Relaxed structures: LiNb3O8

In LiNb3O8, one Li atom in 4 was replaced by Zn or Cd. All runs used one cell of 48 atoms, in which the atoms and the lattice relaxed.

LiNb3O8 (P21/m), relaxed in r2SCAN:
{"group": "P2_1/m", "cell": {"a": 3.804, "b": 8.83, "c": 10.512, "beta": 100.42}, "sites": [["Li", "2e", 0.0138, 0.75, 0.0277], ["Nb", "2e", 0.2597, 0.75, 0.5193], ["Nb", "4f", 0.1274, 0.0562, 0.2548], ["O", "2e", 0.0792, 0.25, 0.1584], ["O", "2e", 0.212, 0.25, 0.424], ["O", "4f", 0.0646, 0.5746, 0.129], ["O", "4f", 0.204, 0.5919, 0.4079], ["O", "4f", 0.3468, 0.5909, 0.6937]]}

LiNb3O8 (started in P21/m), relaxed in PBEsol (doubtful: it relaxed to a cell whose proportions differ from the given one's by over 8%):
{"group": "Cmcm", "cell": {"a": 3.804, "b": 20.64, "c": 8.805}, "sites": [["Li", "4c", 0, 0.0137, 0.75], ["Nb", "4c", 0, 0.2602, 0.75], ["Nb", "8f", 0, 0.128, 0.0566], ["O", "4c", 0, 0.0795, 0.25], ["O", "4c", 0, 0.2119, 0.25], ["O", "8f", 0, 0.0649, 0.5745], ["O", "8f", 0, 0.2042, 0.5915], ["O", "8f", 0, 0.3465, 0.5913]]}

LiNb3O8 (started in P21/m), relaxed in r2SCAN+D3(BJ)-ATM:
{"group": "Cmcm", "cell": {"a": 3.796, "b": 20.625, "c": 8.814}, "sites": [["Li", "4c", 0, 0.0137, 0.75], ["Nb", "4c", 0, 0.2597, 0.75], ["Nb", "8f", 0, 0.1271, 0.056], ["O", "4c", 0, 0.0789, 0.25], ["O", "4c", 0, 0.2118, 0.25], ["O", "8f", 0, 0.0641, 0.575], ["O", "8f", 0, 0.2039, 0.5917], ["O", "8f", 0, 0.347, 0.5908]]}

Zn substituting for Li in LiNb3O8 (P21/m), 1 in 4, relaxed in r2SCAN:
48
Lattice="7.6345 -0.0153 0 0 0 -8.8316 1.8878 10.3119 0" pbc="T T T"
Nb 7.623 2.617 -8.348
Nb 3.8 2.655 -8.325
O 1.908 8.99 -8.169
O 5.719 8.976 -8.175
O 1.904 3.136 -8.025
O 5.703 3.13 -8.015
O 1.909 6.1 -8.022
O 5.707 6.082 -8.011
O 3.799 1.642 -6.624
O 7.619 1.638 -6.624
O 3.803 4.326 -6.624
O 7.625 4.365 -6.624
Nb 1.893 4.949 -6.624
Nb 5.723 4.904 -6.624
Li 1.891 10.042 -6.624
Li 5.703 10.024 -6.624
O 1.904 3.136 -5.222
O 5.703 3.13 -5.232
O 1.909 6.1 -5.226
O 5.707 6.082 -5.236
O 1.908 8.99 -5.078
O 5.719 8.976 -5.073
Nb 7.623 2.617 -4.9
Nb 3.8 2.655 -4.922
Nb 5.72 7.632 -3.963
Nb 1.903 7.685 -3.927
O 3.801 1.317 -3.736
O 7.618 1.31 -3.748
O 3.814 4.205 -3.609
O 7.613 4.201 -3.609
O 3.815 7.164 -3.6
O 7.622 7.161 -3.609
Zn 3.814 0.25 -2.208
Li 7.632 0.256 -2.208
Nb 3.806 5.374 -2.208
Nb 7.625 5.358 -2.208
O 1.9 5.93 -2.208
O 5.716 5.957 -2.208
O 1.904 8.675 -2.208
O 5.721 8.706 -2.208
O 3.814 4.205 -0.807
O 7.613 4.201 -0.807
O 3.815 7.164 -0.816
O 7.622 7.161 -0.807
O 3.801 1.317 -0.68
O 7.618 1.31 -0.668
Nb 5.72 7.632 -0.453
Nb 1.903 7.685 -0.489

Zn substituting for Li in LiNb3O8 (P21/m), 1 in 4, relaxed in PBEsol (doubtful: it relaxed to a cell whose proportions differ from the given one's by over 8%):
48
Lattice="7.636 -0.0106 0 0 0 -8.8057 1.8945 10.2847 0" pbc="T T T"
Nb 7.629 2.627 -8.32
Nb 3.805 2.661 -8.298
O 5.721 8.948 -8.15
O 1.91 8.962 -8.146
O 1.908 3.131 -7.999
O 5.708 3.125 -7.988
O 1.914 6.078 -8.002
O 5.71 6.064 -7.991
O 3.804 1.645 -6.604
O 7.625 1.646 -6.604
O 3.808 4.312 -6.604
O 7.63 4.36 -6.604
Nb 1.896 4.923 -6.604
Nb 5.727 4.882 -6.604
Li 1.898 10.019 -6.604
Li 5.711 10.001 -6.604
O 1.908 3.131 -5.21
O 5.708 3.125 -5.22
O 1.914 6.078 -5.207
O 5.71 6.064 -5.218
O 5.721 8.948 -5.059
O 1.91 8.962 -5.062
Nb 7.629 2.627 -4.889
Nb 3.805 2.661 -4.911
Nb 5.723 7.604 -3.946
Nb 1.905 7.652 -3.912
O 3.806 1.32 -3.725
O 7.626 1.316 -3.738
O 3.82 4.2 -3.602
O 7.615 4.201 -3.601
O 3.818 7.145 -3.585
O 7.626 7.144 -3.595
Zn 3.815 0.253 -2.201
Li 7.634 0.256 -2.201
Nb 3.81 5.374 -2.201
Nb 7.629 5.362 -2.201
O 1.903 5.911 -2.201
O 5.72 5.949 -2.201
O 1.906 8.643 -2.201
O 5.724 8.684 -2.201
O 3.82 4.2 -0.801
O 7.615 4.201 -0.801
O 3.818 7.145 -0.817
O 7.626 7.144 -0.808
O 3.806 1.32 -0.678
O 7.626 1.316 -0.664
Nb 5.723 7.604 -0.456
Nb 1.905 7.652 -0.49

Zn substituting for Li in LiNb3O8 (P21/m), 1 in 4, relaxed in r2SCAN+D3(BJ)-ATM:
48
Lattice="7.6188 -0.0235 0 0 0 -8.8155 1.8728 10.2892 0" pbc="T T T"
Nb 3.784 2.643 -8.311
Nb 7.6 2.599 -8.334
O 1.902 8.977 -8.151
O 5.705 8.958 -8.157
O 1.892 3.127 -8.011
O 5.685 3.116 -8.001
O 1.901 6.087 -8.009
O 5.691 6.064 -7.998
O 3.782 1.63 -6.612
O 7.595 1.621 -6.612
O 3.789 4.311 -6.612
O 7.604 4.346 -6.612
Nb 1.883 4.937 -6.612
Nb 5.706 4.886 -6.612
Li 1.876 10.023 -6.612
Li 5.68 10.001 -6.612
O 1.892 3.127 -5.212
O 5.685 3.116 -5.222
O 1.901 6.087 -5.214
O 5.691 6.064 -5.225
O 1.902 8.977 -5.073
O 5.705 8.958 -5.067
Nb 3.784 2.643 -4.913
Nb 7.6 2.599 -4.889
Nb 5.705 7.614 -3.959
Nb 1.896 7.672 -3.922
O 3.784 1.305 -3.729
O 7.594 1.292 -3.737
O 3.799 4.192 -3.604
O 7.591 4.183 -3.604
O 3.804 7.148 -3.594
O 7.604 7.14 -3.603
Zn 3.804 0.243 -2.204
Li 7.614 0.245 -2.204
Nb 7.604 5.339 -2.204
Nb 3.792 5.36 -2.204
O 1.891 5.919 -2.204
O 5.7 5.94 -2.204
O 1.898 8.661 -2.204
O 5.708 8.68 -2.204
O 3.799 4.192 -0.804
O 7.591 4.183 -0.804
O 3.804 7.148 -0.814
O 7.604 7.14 -0.805
O 3.784 1.305 -0.679
O 7.594 1.292 -0.67
Nb 1.896 7.672 -0.486
Nb 5.705 7.614 -0.449

Cd substituting for Li in LiNb3O8 (P21/m), 1 in 4, relaxed in r2SCAN:
48
Lattice="7.6327 -0.0303 0 0 0 -8.8774 1.8667 10.4741 0" pbc="T T T"
Nb 7.612 2.666 -8.387
Nb 3.779 2.771 -8.331
O 1.898 9.1 -8.225
O 5.716 9.074 -8.246
O 1.876 3.234 -8.051
O 1.899 6.208 -8.055
O 5.704 3.216 -8.046
O 5.702 6.148 -8.045
O 3.785 1.718 -6.658
O 7.604 1.681 -6.658
O 3.79 4.419 -6.658
O 7.618 4.44 -6.658
Nb 5.726 4.965 -6.658
Nb 1.874 5.06 -6.658
Li 1.871 10.193 -6.658
Li 5.689 10.176 -6.658
O 1.876 3.234 -5.265
O 5.704 3.216 -5.27
O 5.702 6.148 -5.271
O 1.899 6.208 -5.261
O 1.898 9.1 -5.091
O 5.716 9.074 -5.07
Nb 3.779 2.771 -4.985
Nb 7.612 2.666 -4.929
Nb 5.717 7.68 -4.006
O 3.768 1.413 -3.856
Nb 1.895 7.787 -3.941
O 7.608 1.35 -3.777
O 7.613 4.245 -3.619
O 3.79 4.288 -3.626
O 3.802 7.242 -3.625
O 7.623 7.218 -3.636
Cd 3.776 0.18 -2.219
Li 7.614 0.255 -2.219
Nb 7.62 5.405 -2.219
Nb 3.791 5.45 -2.219
O 1.889 6.026 -2.219
O 5.71 5.982 -2.219
O 5.728 8.623 -2.219
O 1.895 8.795 -2.219
O 7.613 4.245 -0.82
O 3.79 4.288 -0.813
O 3.802 7.242 -0.814
O 7.623 7.218 -0.803
O 7.608 1.35 -0.661
O 3.768 1.413 -0.582
Nb 1.895 7.787 -0.498
Nb 5.717 7.68 -0.432

Cd substituting for Li in LiNb3O8 (P21/m), 1 in 4, relaxed in PBEsol (doubtful: it relaxed to a cell whose proportions differ from the given one's by over 8%):
48
Lattice="7.6338 -0.0192 0 0 0 -8.8521 1.8821 10.4406 0" pbc="T T T"
Nb 7.624 2.68 -8.36
Nb 3.791 2.776 -8.304
O 5.72 9.043 -8.216
O 1.9 9.068 -8.202
O 1.887 3.227 -8.025
O 5.714 3.211 -8.02
O 5.707 6.128 -8.026
O 1.906 6.186 -8.035
O 3.796 1.719 -6.639
O 7.617 1.693 -6.639
O 3.798 4.406 -6.639
O 7.628 4.436 -6.639
Nb 5.734 4.943 -6.639
Nb 1.883 5.032 -6.639
Li 5.702 10.15 -6.639
Li 1.884 10.162 -6.639
O 1.887 3.227 -5.253
O 5.714 3.211 -5.258
O 5.707 6.128 -5.252
O 1.906 6.186 -5.243
O 5.72 9.043 -5.062
O 1.9 9.068 -5.076
Nb 3.791 2.776 -4.974
Nb 7.624 2.68 -4.918
Nb 5.721 7.654 -3.991
Nb 1.899 7.753 -3.926
O 3.783 1.415 -3.843
O 7.624 1.361 -3.768
O 7.62 4.246 -3.611
O 3.802 4.282 -3.618
O 3.807 7.221 -3.611
O 7.627 7.203 -3.621
Cd 3.784 0.188 -2.213
Li 7.622 0.264 -2.213
Nb 3.799 5.45 -2.213
Nb 7.627 5.412 -2.213
O 1.895 6.005 -2.213
O 5.717 5.977 -2.213
O 5.73 8.605 -2.213
O 1.898 8.76 -2.213
O 7.62 4.246 -0.815
O 3.802 4.282 -0.808
O 3.807 7.221 -0.815
O 7.627 7.203 -0.805
O 7.624 1.361 -0.659
O 3.783 1.415 -0.583
Nb 1.899 7.753 -0.5
Nb 5.721 7.654 -0.435
